Relaxed structures: AlAs0.4375Sb0.5625/AlAs0.75Sb0.25 on InP(001)

Each layer is strained to the substrate's lattice, and an alloy is one quasirandom cell.

A superlattice of the two layers (Al48As27Sb21), relaxed in r2SCAN:
96
Lattice="8.3226 0 0 0 8.3226 0 0 0 35.061" pbc="T T T"
Al 8.317 4.158 0.53
Al 0.098 0.013 0.666
Al 4.176 4.015 0.656
Al 4.048 0.128 0.793
Sb 6.275 0.044 2.222
As 2.031 0.057 2.199
Sb 2.043 4.129 2.161
Sb 6.288 4.113 2.211
Al 2.072 6.349 3.585
Al 1.973 1.999 3.715
Al 6.239 6.239 3.752
Al 6.38 2.077 3.88
As 0.078 2.066 5.281
Sb 4.117 2.071 5.262
Sb 0.058 6.25 5.266
Sb 4.092 6.255 5.264
Al 0.121 4.048 6.744
Al 0.109 0.107 6.759
Al 4.04 0.006 6.872
Al 4.026 4.158 6.854
As 2.036 0.032 8.291
Sb 6.273 0.034 8.267
As 2.035 4.128 8.293
Sb 6.27 4.129 8.27
Al 1.98 6.242 9.615
Al 2.064 2.079 9.711
Al 6.373 6.255 9.806
Al 6.242 2.067 9.903
As 0.052 2.068 11.172
As 4.097 2.057 11.16
As 0.077 6.261 11.18
Sb 4.118 6.254 11.182
Al 0.042 4.16 12.504
Al 0.105 0.011 12.574
Al 4.13 4.032 12.61
Al 4.041 0.119 12.68
Sb 6.269 0.041 14.106
As 2.037 0.054 14.108
Sb 6.282 4.115 14.114
Sb 2.049 4.131 14.184
Al 2.076 6.389 15.549
Al 6.236 6.243 15.645
Al 1.968 1.955 15.677
Al 6.379 2.072 15.772
As 0.044 2.028 17.206
Sb 4.143 2.037 17.186
Sb 0.028 6.28 17.189
Sb 4.124 6.29 17.199
Al 0.114 4.045 18.609
Al 8.32 0.103 18.743
Al 4.035 4.155 18.724
Al 4.172 0.012 18.857
As 2.044 0.035 20.141
As 2.032 4.121 20.14
Sb 6.276 4.133 20.13
As 6.287 0.046 20.192
Al 1.97 6.244 21.436
Al 2.067 2.072 21.554
Al 6.381 6.338 21.579
Al 6.253 2.003 21.693
Sb 4.122 6.249 22.946
As 0.055 2.069 22.999
As 4.105 2.065 22.977
As 0.071 6.255 22.995
Al 0.123 0.005 24.373
Al 4.036 0.092 24.438
Al 4.05 4.062 24.421
Al 0.108 4.157 24.358
As 2.063 0.014 25.879
Sb 6.255 0.012 25.862
As 2.064 4.147 25.874
Sb 6.255 4.147 25.86
Al 2.08 6.255 27.239
Al 2.066 2.068 27.257
Al 6.238 6.24 27.431
Al 6.254 2.082 27.455
As 0.06 2.068 28.705
As 4.102 2.069 28.704
As 0.056 6.255 28.698
As 4.101 6.255 28.701
Al 0.114 4.151 30.024
Al 4.041 4.163 30.041
Al 0.036 0.012 30.08
Al 4.127 -0.001 30.096
As 6.256 0.018 31.421
As 2.069 0.01 31.482
As 2.065 4.147 31.504
Sb 6.249 4.155 31.488
Al 2.007 6.252 32.822
Al 2.071 2.065 32.877
Al 6.339 6.379 32.899
Al 6.246 1.954 32.952
As 0.022 2.038 34.284
As 4.133 2.023 34.282
As 0.036 6.291 34.3
Sb 4.148 6.279 34.359
